Relaxed structures from a DFT study of the reaction Si-CH3 + HF → Si-F + CH4 of one molecule with one Si-CH3 bond in porous organosilicate glass (SiCOH) with two methyl groups to three Si (modelled as Si27C18O45H54)

They can include metastable forms, forms that only their symmetry keeps from distorting, and reference structures, such as a clean host or a free molecule. Many lattices were held, and may come from another functional. Learned potentials proposed many of the starting structures, and made any amorphous part.

A cell of the film with the gas or its products, at a minimum along the reaction's path (18 C, 1 F, 55 H, 45 O and 27 Si atoms), relaxed in r2SCAN+rVV10:
146
Lattice="13.1147 -0.3886 -0.0922 -0.3884 13.3201 0.3641 -0.1153 0.3827 12.5071" pbc="T T T"
O 3.042 0.846 0.016
Si 10.908 12.059 0.403
O 9.559 12.961 0.352
H 11.418 9.658 0.511
C 10.508 10.267 0.553
O 0.482 4.835 0.717
Si 1.96 10.979 0.748
H 11.216 2.525 0.83
Si 8.027 13.017 0.89
H 7.518 4.178 1.096
O 8.145 1.163 1.165
H 5.96 3.333 1.162
Si 1.825 5.554 1.277
O 1.419 9.595 1.357
Si 2.998 0.335 1.543
H 10.016 10.075 1.513
C 6.845 3.609 1.744
O 11.812 12.514 1.694
O 1.376 7.001 1.856
H 4.209 8.256 1.852
O 2.278 12.062 1.917
O 7.846 11.874 2.038
H 3.011 3.591 2.121
O 4.448 0.578 2.202
O 1.887 1.189 2.35
Si 7.681 2.108 2.398
Si 1.836 8.444 2.425
C 2.715 4.56 2.536
H 6.524 4.265 2.559
H 6.54 9.162 2.561
C 3.647 8.501 2.761
H 3.623 5.08 2.862
H 3.947 9.507 3.078
O 12.606 10.533 3.237
Si 11.915 11.997 3.224
O 8.982 2.507 3.28
Si 5.469 0.197 3.398
O 6.677 1.269 3.381
H 2.085 4.37 3.409
H 8.08 9.124 3.435
C 7.068 9.543 3.439
Si 7.153 11.378 3.422
H 3.948 7.802 3.548
O 5.652 12.02 3.521
Si 1.138 1.285 3.779
O 0.971 8.748 3.766
O 10.442 11.882 3.868
O 0.357 2.685 3.999
O -0.333 13.407 4.222
H 11.017 6.445 4.309
H 6.551 9.177 4.332
Si 0.25 10.028 4.444
Si 9.667 2.226 4.728
O 7.989 11.932 4.704
O 4.721 0.25 4.818
O 11.074 3.035 4.753
O 9.987 0.644 4.908
O 2.244 1.181 4.941
H 2.692 6.298 5.043
Si 9.506 12.355 5.117
Si 12.627 2.872 5.196
H 9.732 7.314 5.174
O 1.347 10.981 5.156
C 10.653 6.735 5.3
O 12.279 9.077 5.404
O 0.071 4.745 5.63
H 4.301 10.505 5.63
Si 3.483 0.606 5.809
H 10.408 5.813 5.837
H 7.604 2.263 6.042
H 8.346 3.872 5.986
H 3.087 4.867 6.007
C 2.639 5.866 6.048
C 8.557 2.802 6.081
H 3.459 9.007 6.099
Si 11.927 7.706 6.201
H 12.538 0.735 6.441
C 3.682 10.032 6.404
O 0.181 7.235 6.498
H 4.405 2.751 6.556
Si 0.884 5.776 6.58
H 9.874 10.463 6.639
Si 2.157 11.045 6.569
C 12.795 1.774 6.671
H 3.227 6.492 6.723
C 10.022 11.546 6.685
H 11.087 11.716 6.882
O 2.602 12.574 6.906
C 4.018 1.852 7.045
H 9.005 2.631 7.065
H 0.7 2.176 7.16
H 4.257 9.997 7.331
H 12.13 2.114 7.474
H 9.457 11.935 7.538
H 4.811 1.448 7.682
H 3.184 2.143 7.689
O 11.376 8.147 7.669
O 1.061 10.633 7.697
O 0.785 5.267 8.142
F 2.743 8.216 8.31
H 2.272 7.647 8.927
Si 11.796 7.981 9.229
Si 0.808 10.633 9.281
O 12.315 6.457 9.481
H 4.821 7.098 9.525
H 5.15 9.562 9.53
H 2.52 3.537 9.586
Si 0.468 5.859 9.613
O -0.069 9.343 9.688
O -0.004 11.967 9.747
H 3.904 2.506 10.01
H 9.524 7.618 10.031
O 2.236 10.606 10.025
H 5.231 11.259 10.031
H 4.636 5.444 10.117
O 1.798 6.707 10.088
H 9.964 9.331 10.104
C 10.331 8.315 10.277
C 3.056 3.065 10.415
C 4.624 6.495 10.417
C 5.036 10.241 10.38
O 1.24 0.856 10.509
O 0.167 4.664 10.629
H 7.195 0.592 10.906
H 3.451 3.852 11.066
H 5.444 6.655 11.125
H 5.796 9.985 11.126
Si 3.348 10.102 11.083
Si 0.008 12.819 11.123
Si 3.021 6.984 11.173
H 10.567 8.208 11.339
Si 1.98 1.98 11.428
O 3.018 8.565 11.522
H 6.982 12.167 11.499
O 11.622 12.771 11.538
H 10.924 2.498 11.627
C 6.745 13.105 12.008
Si -0.104 4.098 12.142
H 10.611 4.157 12.182
O 0.858 2.797 12.266
C 11.252 3.28 12.318
H 9.715 10.323 12.267
O 0.695 11.932 12.288
O 3.202 11.047 12.411
H 5.71 13.045 12.363
O 2.729 6.142 12.516

A cell of the film with the gas or its products, at a minimum along the reaction's path (18 C, 1 F, 55 H, 45 O and 27 Si atoms), relaxed in r2SCAN+rVV10:
146
Lattice="13.1147 -0.3886 -0.0922 -0.3884 13.3201 0.3641 -0.1153 0.3827 12.5071" pbc="T T T"
C 11.439 3.228 0.046
O 3.018 1.07 0.163
H 11.259 9.82 0.333
C 10.334 10.403 0.258
Si 10.681 12.206 0.418
Si 8.253 -0.184 0.634
O 0.72 5.088 0.607
Si 1.942 11.06 0.658
H 9.655 10.065 1.049
H 11.402 2.885 1.085
Si 2.176 5.65 1.064
O 7.985 1.314 1.207
O 1.607 9.623 1.283
Si 3.016 0.38 1.617
H 3.331 3.558 1.614
H 6.24 3.789 1.659
H 7.915 4.372 1.662
O 1.914 7.05 1.825
O 2.407 12.098 1.816
O 11.395 12.525 1.85
C 7.168 3.818 2.239
C 3.042 4.459 2.165
O 7.91 12.083 2.244
O 4.441 0.643 2.321
Si 1.916 8.53 2.447
H 6.693 9.313 2.377
O 1.851 1.039 2.523
Si 7.762 2.119 2.601
H 3.95 4.9 2.591
H 4.346 8.69 2.588
H 2.387 4.149 2.986
H 6.974 4.372 3.163
O 12.514 10.544 3.167
C 3.519 8.902 3.273
C 7.102 9.609 3.348
Si 11.693 11.937 3.317
O 9.16 2.151 3.427
H 8.124 9.22 3.417
Si 5.466 0.242 3.506
O 6.674 1.311 3.521
O 0.657 8.611 3.483
Si 7.137 11.436 3.523
H 3.591 9.956 3.562
O 5.629 12.065 3.585
Si 1.106 1.049 3.954
H 10.921 6.157 4.099
H 6.503 9.137 4.131
O 10.343 11.641 4.14
H 3.661 8.293 4.171
O 12.556 12.999 4.174
O 0.607 2.538 4.333
Si -0.017 9.832 4.289
O 4.733 0.289 4.939
Si 9.791 1.993 4.917
O 11.226 2.75 4.911
H 2.568 6.202 4.938
H 9.528 6.866 4.941
O 7.881 11.883 4.903
O 2.106 0.531 5.108
C 10.509 6.402 5.083
O 11.912 8.888 5.135
O 1.137 10.557 5.177
O 10.038 0.423 5.251
Si 12.763 2.746 5.432
Si 9.417 12.156 5.378
H 10.373 5.462 5.624
O 0.085 4.677 5.755
Si 3.448 0.102 5.904
H 8.449 3.775 5.966
C 2.547 6.065 6.024
Si 11.642 7.526 5.991
H 7.716 2.179 6.199
C 8.666 2.723 6.182
H 3.149 5.182 6.262
O -0.02 7.236 6.364
H 3.012 6.939 6.491
Si 0.812 5.859 6.591
H 7.185 8.187 6.585
Si 1.761 10.715 6.642
H 5.51 8.799 6.677
O 2.907 11.841 6.651
H 12.656 0.72 6.84
H 6.881 9.934 6.773
H 9.66 10.176 6.814
C 9.803 11.254 6.929
C 12.946 1.767 6.985
C 6.532 8.934 7.039
F 2.484 9.356 7.061
H 3.652 2.16 7.226
H 9.107 2.668 7.182
H 10.849 11.419 7.212
C 3.664 1.086 7.437
H 0.866 2.171 7.436
O 10.994 7.98 7.411
O 0.579 11.021 7.695
H 12.32 2.183 7.782
H 9.171 11.606 7.751
H 4.624 0.852 7.91
H 6.549 8.815 8.123
H 2.867 0.872 8.157
O 0.757 5.494 8.182
H 4.466 10.217 8.745
H 4.332 7.301 8.856
Si 11.327 7.989 9.003
H 4.106 5.615 9.341
Si 0.284 10.781 9.275
O 12.095 6.609 9.378
O 12.294 9.245 9.362
H 4.418 11.839 9.445
H 2.464 3.535 9.565
Si 0.324 6.117 9.614
C 4.289 6.625 9.718
H 9.106 7.266 9.725
H 9.218 9.031 9.659
C 4.479 10.774 9.687
C 9.755 8.12 9.941
O -0.277 12.16 9.91
H 3.86 2.517 9.979
O 1.667 10.373 9.978
H 5.271 6.636 10.201
O 1.505 7.066 10.179
H 5.44 10.594 10.178
C 3.043 3.114 10.394
O 0.03 4.879 10.602
O 1.26 0.912 10.66
Si 3.082 10.27 10.765
Si 2.972 7.185 10.876
H 3.481 3.942 10.963
H 9.937 8.148 11.019
H 6.793 0.464 11.107
O 3.237 8.739 11.28
Si -0.118 12.983 11.295
Si 1.977 2.114 11.501
O 11.555 13.095 11.727
H 9.752 10.565 11.8
H 10.887 2.825 11.928
H 6.611 12.075 11.884
Si -0.063 4.349 12.144
O 3.009 11.262 12.064
O 0.833 2.994 12.23
O 2.977 6.299 12.242
C 6.433 13.071 12.302
O 9.6 0.156 12.43
O 0.497 12.012 12.44
H 10.699 4.506 12.468
H 5.445 13.064 12.774

A cell of the film after the reaction, with the volatile product taken out (17 C, 1 F, 51 H, 45 O and 27 Si atoms), relaxed in r2SCAN+rVV10:
141
Lattice="13.1147 -0.3886 -0.0922 -0.3884 13.3201 0.3641 -0.1153 0.3827 12.5071" pbc="T T T"
C 11.445 3.272 0.021
O 3.011 1.076 0.17
C 10.354 10.388 0.282
H 11.282 9.815 0.376
Si 10.682 12.196 0.426
Si 8.238 -0.217 0.624
O 0.73 5.126 0.573
Si 1.956 11.066 0.651
H 11.4 2.926 1.059
Si 2.188 5.662 1.054
H 9.667 10.054 1.067
O 7.962 1.28 1.197
O 1.615 9.627 1.269
Si 3.016 0.381 1.621
H 3.302 3.546 1.601
H 6.237 3.766 1.626
H 7.91 4.353 1.623
O 1.941 7.058 1.827
O 2.425 12.098 1.813
O 11.39 12.536 1.857
C 7.166 3.801 2.204
C 3.03 4.452 2.153
O 7.883 12.046 2.231
O 4.436 0.658 2.33
Si 1.916 8.541 2.442
O 1.846 1.025 2.53
H 6.652 9.269 2.504
Si 7.758 2.104 2.581
H 3.945 4.875 2.579
H 4.339 8.746 2.605
H 2.369 4.152 2.973
H 6.972 4.359 3.126
O 12.488 10.539 3.163
C 3.503 8.936 3.286
Si 11.683 11.94 3.322
O 9.164 2.137 3.393
C 7.094 9.614 3.442
Si 5.46 0.255 3.515
O 6.672 1.319 3.524
O 0.643 8.611 3.46
H 8.12 9.234 3.492
Si 7.124 11.446 3.542
H 3.552 9.989 3.583
O 5.616 12.075 3.596
Si 1.105 1.039 3.963
O 10.33 11.656 4.143
H 10.897 6.052 4.177
H 3.651 8.322 4.18
O 12.554 12.99 4.185
O 0.612 2.529 4.34
H 6.527 9.179 4.27
Si -0.044 9.818 4.275
Si 9.793 2.011 4.888
O 11.227 2.769 4.873
H 2.544 6.222 4.885
O 7.875 11.935 4.903
O 4.731 0.307 4.952
H 9.51 6.827 4.972
O 2.102 0.52 5.119
C 10.485 6.361 5.143
O 11.88 8.856 5.105
O 1.102 10.539 5.175
O 10.047 0.449 5.255
Si 12.755 2.751 5.421
Si 9.412 12.185 5.382
O 0.083 4.68 5.745
H 10.335 5.454 5.737
Si 3.444 0.081 5.907
H 8.478 3.823 5.914
C 2.543 6.077 5.971
Si 11.629 7.514 5.998
H 7.697 2.248 6.129
C 8.662 2.766 6.132
H 3.149 5.191 6.191
H 3.015 6.946 6.436
O -0.025 7.238 6.36
Si 0.82 5.864 6.569
Si 1.746 10.703 6.63
O 2.913 11.808 6.61
H 12.648 0.722 6.824
H 9.652 10.202 6.814
C 9.796 11.28 6.931
C 12.906 1.775 6.979
H 9.079 2.697 7.142
F 2.447 9.337 7.061
H 10.842 11.442 7.215
H 3.645 2.107 7.278
O 11.004 7.999 7.418
C 3.638 1.028 7.467
H 0.811 2.205 7.468
O 0.583 11.042 7.694
H 12.241 2.174 7.753
H 9.165 11.631 7.755
H 4.578 0.771 7.964
H 2.817 0.811 8.159
O 0.797 5.497 8.16
H 4.493 10.198 8.747
H 4.376 7.308 8.866
Si 11.355 7.992 9.007
H 4.137 5.623 9.342
Si 0.296 10.795 9.274
O 12.132 6.611 9.355
O 12.316 9.251 9.366
H 4.449 11.829 9.428
H 2.466 3.54 9.569
Si 0.359 6.117 9.593
C 4.325 6.63 9.725
H 9.155 7.234 9.749
H 9.245 9.002 9.722
C 4.503 10.766 9.682
O -0.269 12.17 9.912
H 3.859 2.519 9.989
C 9.797 8.091 9.972
O 1.686 10.391 9.967
H 5.303 6.633 10.215
O 1.539 7.061 10.166
H 5.459 10.587 10.183
C 3.043 3.121 10.4
O 0.059 4.877 10.576
O 1.248 0.93 10.666
Si 3.098 10.277 10.758
Si 3 7.19 10.873
H 3.483 3.949 10.966
H 9.998 8.096 11.048
H 6.819 0.42 11.07
O 3.25 8.746 11.274
Si -0.117 12.991 11.299
Si 1.973 2.127 11.509
O 11.552 13.087 11.734
H 9.788 10.535 11.819
H 10.884 2.877 11.9
H 6.609 12.035 11.875
Si -0.052 4.373 12.126
O 3.024 11.27 12.057
O 0.835 3.014 12.24
O 3.005 6.31 12.242
C 6.434 13.039 12.275
O 9.591 0.129 12.432
H 10.717 4.558 12.445
O 0.511 12.024 12.44
H 5.437 13.049 12.728

A cell of the film after the reaction, with the volatile product taken out (17 C, 1 F, 51 H, 45 O and 27 Si atoms), relaxed in r2SCAN+rVV10:
141
Lattice="13.1147 -0.3886 -0.0922 -0.3884 13.3201 0.3641 -0.1153 0.3827 12.5071" pbc="T T T"
O 3.013 1.059 0.163
C 10.373 10.373 0.28
H 11.308 9.81 0.377
Si 10.682 12.184 0.423
O 0.719 5.117 0.569
Si 1.944 11.057 0.651
Si 7.847 13.076 0.994
H 11.403 2.908 1.052
Si 2.173 5.656 1.059
H 9.689 10.033 1.065
O 7.954 1.256 1.192
O 1.595 9.619 1.268
Si 3.012 0.37 1.617
H 3.283 3.54 1.614
H 6.212 3.732 1.589
H 7.881 4.33 1.581
O 1.917 7.052 1.83
O 2.411 12.087 1.815
O 11.384 12.531 1.856
C 7.139 3.781 2.169
C 3.013 4.449 2.162
O 7.895 12.03 2.246
O 4.434 0.636 2.324
Si 1.905 8.536 2.441
O 1.845 1.025 2.522
H 6.663 9.254 2.499
Si 7.744 2.094 2.567
H 3.93 4.872 2.585
H 4.331 8.73 2.584
H 2.353 4.154 2.984
H 6.939 4.353 3.081
O 12.488 10.54 3.167
C 3.5 8.927 3.27
Si 11.681 11.94 3.322
O 9.149 2.148 3.379
C 7.095 9.595 3.444
Si 5.458 0.239 3.511
O 6.667 1.307 3.518
O 0.642 8.613 3.473
H 8.121 9.214 3.502
H 3.555 9.981 3.562
Si 7.128 11.428 3.55
O 5.621 12.06 3.596
Si 1.1 1.047 3.953
O 10.33 11.655 4.148
H 10.912 6.062 4.175
H 3.651 8.317 4.166
O 12.552 12.993 4.18
O 0.599 2.537 4.321
H 6.519 9.155 4.263
Si -0.04 9.826 4.284
O 4.726 0.292 4.944
Si 9.78 2.019 4.873
O 11.214 2.777 4.856
H 2.542 6.221 4.884
H 9.522 6.856 4.947
O 7.874 11.915 4.914
O 2.099 0.54 5.112
C 10.489 6.379 5.133
O 11.889 8.872 5.125
O 10.034 0.457 5.238
O 1.111 10.553 5.175
Si 12.742 2.758 5.403
Si 9.41 12.188 5.384
O 0.074 4.685 5.731
H 10.319 5.476 5.729
Si 3.438 0.099 5.905
H 8.435 3.818 5.882
C 2.539 6.071 5.969
Si 11.632 7.521 6.004
H 7.7 2.229 6.144
C 8.651 2.772 6.12
H 3.142 5.183 6.187
H 3.014 6.938 6.438
O -0.024 7.24 6.363
Si 0.814 5.862 6.563
Si 1.743 10.71 6.636
O 2.891 11.835 6.637
H 12.627 0.729 6.808
H 9.67 10.222 6.833
C 9.807 11.302 6.941
C 12.895 1.78 6.96
H 9.088 2.737 7.124
F 2.465 9.351 7.054
H 3.652 2.146 7.239
H 10.853 11.473 7.22
C 3.649 1.071 7.446
H 0.804 2.201 7.44
O 11.002 7.991 7.427
H 12.241 2.185 7.74
O 0.568 11.019 7.696
H 9.176 11.655 7.763
H 4.598 0.823 7.933
H 2.839 0.864 8.155
O 0.788 5.485 8.152
H 4.476 10.201 8.743
H 4.402 7.291 8.885
Si 11.35 7.981 9.016
Si 0.285 10.785 9.278
H 4.166 5.607 9.371
O 12.14 6.607 9.361
O 12.299 9.248 9.381
H 4.438 11.828 9.434
H 2.478 3.534 9.569
Si 0.362 6.104 9.588
C 4.344 6.618 9.748
H 9.224 8.964 9.726
C 4.49 10.763 9.682
H 9.164 7.195 9.77
O -0.274 12.167 9.908
H 3.867 2.507 9.987
C 9.792 8.064 9.982
O 1.674 10.379 9.971
O 1.552 7.04 10.155
H 5.447 10.578 10.179
H 5.317 6.63 10.25
C 3.053 3.11 10.399
O 0.06 4.863 10.57
O 1.246 0.925 10.661
Si 3.088 10.269 10.76
Si 3.003 7.179 10.879
H 3.494 3.935 10.969
H 6.783 0.367 11.091
H 9.997 8.083 11.056
O 3.244 8.738 11.274
Si -0.121 12.989 11.295
Si 1.978 2.117 11.504
O 11.548 13.086 11.732
H 9.812 10.513 11.817
H 10.896 2.84 11.895
H 6.606 11.987 11.9
Si -0.052 4.359 12.12
O 3.014 11.259 12.06
O 0.846 3.008 12.239
O 2.997 6.306 12.251
C 6.422 12.99 12.298
O 9.583 0.103 12.427
H 10.709 4.524 12.425
O 0.503 12.019 12.435
C 11.331 3.628 12.518
H 5.431 12.987 12.766

A cell of the film after the gas was taken out (18 C, 54 H, 45 O and 27 Si atoms), relaxed in r2SCAN+rVV10:
144
Lattice="13.1147 -0.3886 -0.0922 -0.3884 13.3201 0.3641 -0.1153 0.3827 12.5071" pbc="T T T"
O 3.094 1.029 0.156
C 10.495 10.359 0.333
O 9.415 13.015 0.306
H 11.435 9.803 0.412
Si 10.799 12.175 0.423
O 0.79 5.106 0.608
Si 2.014 11.064 0.66
H 11.434 2.922 0.981
Si 7.939 13.059 0.986
O 8.011 1.265 1.088
Si 2.227 5.675 1.111
H 9.841 10.035 1.151
O 1.646 9.62 1.258
H 7.913 4.319 1.416
H 6.246 3.733 1.539
Si 3.107 0.361 1.62
H 3.359 3.573 1.661
O 2.454 12.083 1.843
O 11.54 12.558 1.827
O 1.918 7.06 1.884
C 7.206 3.79 2.061
C 3.082 4.478 2.213
O 4.555 0.595 2.281
H 4.461 8.753 2.261
O 7.968 12.096 2.302
Si 2.039 8.565 2.433
O 1.983 1.066 2.539
Si 7.826 2.11 2.463
H 6.738 9.311 2.478
H 3.996 4.908 2.636
H 2.425 4.173 3.035
H 7.064 4.385 2.97
C 3.734 8.898 3.067
O 12.634 10.586 3.173
O 9.244 2.164 3.253
Si 11.818 11.984 3.305
O 6.779 1.327 3.448
H 8.217 9.244 3.45
C 7.188 9.62 3.425
H 3.841 9.925 3.434
Si 5.559 0.275 3.508
O 0.911 8.735 3.594
Si 7.223 11.448 3.596
O 5.716 12.076 3.706
H 3.999 8.214 3.881
Si 1.209 1.113 3.955
H 11.24 6.351 3.985
O 10.45 11.702 4.103
H 6.632 9.146 4.239
O 12.668 13.048 4.172
O 0.674 2.606 4.273
Si 0.212 9.985 4.34
Si 9.84 2.056 4.764
O 11.271 2.818 4.756
H 9.829 7.067 4.793
O 4.816 0.451 4.923
H 2.708 6.199 4.913
C 10.782 6.556 4.959
O 8.009 11.873 4.957
O 2.193 0.673 5.15
O 1.335 10.837 5.141
O 10.098 0.504 5.166
Si 12.78 2.78 5.347
O 12.214 9.01 5.26
H 10.583 5.591 5.434
Si 9.548 12.221 5.36
H 8.51 3.886 5.727
O 0.074 4.705 5.742
Si 3.555 0.273 5.928
H 3.031 4.762 5.885
C 2.667 5.795 5.93
H 7.728 2.316 5.98
C 8.692 2.836 5.977
Si 11.895 7.589 5.99
H 2.421 8.445 6.272
O 0.214 7.246 6.369
Si 0.936 5.801 6.56
H 3.35 6.368 6.562
H 3.936 9.305 6.592
Si 1.998 10.807 6.626
H 12.658 0.71 6.695
O 3.055 12.033 6.735
H 9.932 10.299 6.84
C 12.9 1.761 6.881
C 2.886 9.214 6.892
C 10.043 11.385 6.918
H 9.103 2.798 6.991
H 11.097 11.589 7.139
H 3.788 2.382 7.181
C 3.79 1.314 7.421
H 0.796 2.191 7.394
O 11.19 7.938 7.412
H 12.213 2.135 7.648
O 0.771 11.033 7.678
H 9.446 11.74 7.764
H 4.746 1.083 7.904
H 2.844 8.87 7.93
H 2.991 1.126 8.146
O 0.92 5.443 8.152
H 4.712 10.239 8.842
H 4.722 7.253 9.049
Si 11.533 7.975 9.002
Si 0.45 10.803 9.244
O 12.472 9.254 9.338
O 12.332 6.616 9.385
H 4.432 5.58 9.544
H 4.535 11.877 9.474
H 2.594 3.554 9.595
Si 0.54 6.092 9.588
H 9.333 7.206 9.736
H 9.413 8.975 9.708
C 4.64 10.826 9.761
C 4.583 6.597 9.916
O -0.14 12.174 9.874
C 9.97 8.067 9.959
O 1.821 10.399 9.983
H 3.983 2.545 10.053
O 1.767 7.013 10.103
H 5.581 10.718 10.308
C 3.146 3.132 10.441
H 5.511 6.613 10.497
O 1.319 0.949 10.65
O 0.241 4.868 10.589
Si 3.22 10.294 10.796
Si 3.161 7.183 10.929
H 6.925 0.18 11.037
H 3.557 3.958 11.032
H 10.169 8.075 11.035
O 3.379 8.754 11.289
Si -0.027 12.991 11.264
Si 2.06 2.117 11.516
O 11.627 13.056 11.691
H 10.994 2.864 11.806
H 9.9 10.474 11.894
H 6.762 11.845 11.984
Si 0.051 4.358 12.129
O 3.119 11.266 12.107
O 0.933 2.999 12.273
H 10.805 4.549 12.335
O 3.064 6.35 12.32
C 6.55 12.872 12.297
O 0.598 12.029 12.411
C 11.411 3.645 12.451
H 5.547 12.889 12.738

A cell of the film with the gas or its products, at a minimum along the reaction's path (18 C, 1 F, 55 H, 45 O and 27 Si atoms), relaxed in r2SCAN+rVV10:
146
Lattice="12.8993 0.5674 -0.1927 0.5635 13.8189 0.6323 -0.2116 0.6282 13.1266" pbc="T T T"
H 8.237 2.708 0.074
O 0.896 2.915 0.412
H 3.863 0.431 0.601
O 10.181 6.679 0.573
C 7.677 2.082 0.776
O 1.159 12.356 0.798
Si 8.244 14.16 0.833
H 6.667 2.49 0.877
H 5.509 9.666 1.122
O 6.887 10.636 1.053
O 9.713 13.493 1.059
O 1.94 6.04 1.211
F 4.73 9.122 1.201
O 7.156 13.242 1.632
O 0.905 0.654 1.74
H 8.175 2.159 1.748
O 11.149 11.382 1.681
Si 0.586 2.229 1.834
O 11.931 3.071 2.036
O 12.411 6.723 2.002
Si 10.79 6.627 2.084
H 4.361 11.89 2.112
Si 10.753 12.895 2.14
H 0.977 8.861 2.229
Si 6.799 11.78 2.246
O 12.092 13.783 2.18
Si 0.807 12.99 2.251
Si 1.079 6.448 2.529
O 10.414 5.161 2.712
H 10.404 8.946 2.793
C 5.095 11.779 2.918
O 1.525 2.882 2.987
C 1.362 8.194 3.008
H 8.98 7.943 3.097
C 10.074 7.958 3.125
H 2.431 8.397 3.13
Si 11.239 3.893 3.261
H 4.875 10.841 3.436
O 7.915 11.384 3.362
H 2.433 11.533 3.376
H 0.778 10.973 3.609
C 1.411 11.866 3.569
H 4.965 12.605 3.625
O 10.089 12.87 3.613
H 7.241 2.754 3.683
O 1.531 5.443 3.735
H 0.855 8.434 3.948
H 5.66 2.046 4.057
O 10.232 2.925 4.063
Si 1.165 3.938 4.18
O 12.452 4.379 4.246
H 10.385 7.825 4.167
Si 8.835 12.206 4.431
C 6.623 2.344 4.486
H 12.654 1.164 4.624
H 1.383 12.345 4.551
H 11.97 13.771 4.894
H 2.386 0.576 5.038
O 7.915 13.404 5.033
H 6.432 3.153 5.2
Si 7.448 0.926 5.321
Si 10.438 1.921 5.343
H 10.074 10.287 5.312
O 1.97 3.569 5.516
O 9.018 1.208 5.622
C 12.313 14.495 5.636
C 9.472 11.093 5.742
H 3.907 1.065 5.806
C 2.843 0.884 5.985
H 8.653 10.645 6.312
H 10.101 11.656 6.44
O 10.805 2.824 6.639
H 12.595 13.963 6.55
Si 2.03 2.394 6.652
H 12.253 5.536 6.767
O 0.512 2.048 7.11
H 3.325 13.871 7.324
O 7.299 14.438 7.381
Si 12.062 3.241 7.577
C 12.166 5.069 7.753
O 2.834 3.018 7.915
H 8.039 3.285 7.871
Si 6.648 1.278 8.231
H 11.272 5.473 8.239
O 5.23 2.052 8.359
H 8.999 1.969 8.545
H 0.135 4.789 8.547
H 11.922 12.418 8.482
C 8.02 2.453 8.584
O 11.814 2.501 9.009
Si 3.889 2.619 9.078
H 10.289 12.394 9.183
C 11.319 12.729 9.341
H 11.325 13.824 9.375
H 4.624 4.922 9.47
H 7.886 2.87 9.589
O 7.248 13.855 9.918
O 3.24 1.425 9.978
C 4.258 4.104 10.099
H 9.534 5.785 10.26
Si 12.05 2.668 10.6
H 3.359 4.454 10.617
O 12.248 10.409 10.75
H 5.025 3.892 10.852
H 8.455 7.014 10.933
Si 12.011 12.025 10.886
O -0.04 3.506 11.014
H 3.597 7.447 11.137
H 9.78 3.423 11.165
C 9.149 6.21 11.192
H 7.578 9.123 11.222
O 0.097 0.915 11.345
H 9.946 1.668 11.341
C 10.449 2.628 11.505
O 11.266 8.074 11.504
O 0.536 12.14 11.461
Si 6.969 13.535 11.466
H 8.58 5.434 11.713
O 7.602 12.095 11.82
O 5.39 13.475 11.785
Si 12.26 9.282 11.917
H 5.954 9.406 11.868
O 1.24 5.591 11.972
Si 4.03 14.353 11.952
C 7.011 9.325 12.136
O 10.97 12.235 12.143
O 2.825 13.271 12.084
Si 10.521 6.825 12.246
C 3.541 7.257 12.213
Si 0.152 4.45 12.31
H 4.187 6.404 12.443
O 0.852 8.179 12.359
Si 1.237 13.282 12.359
O 7.671 14.697 12.373
O 11.623 5.659 12.518
H 10.599 2.742 12.585
H 4.445 2.283 12.729
Si 1.822 6.921 12.734
H 3.925 8.131 12.748
C 3.569 1.629 12.797
H 7.133 8.473 12.812
H 2.683 2.267 12.865
Si 7.63 10.875 12.886
O 11.702 9.99 13.287
O 9.158 10.71 13.394
Si 10.679 11.247 13.403
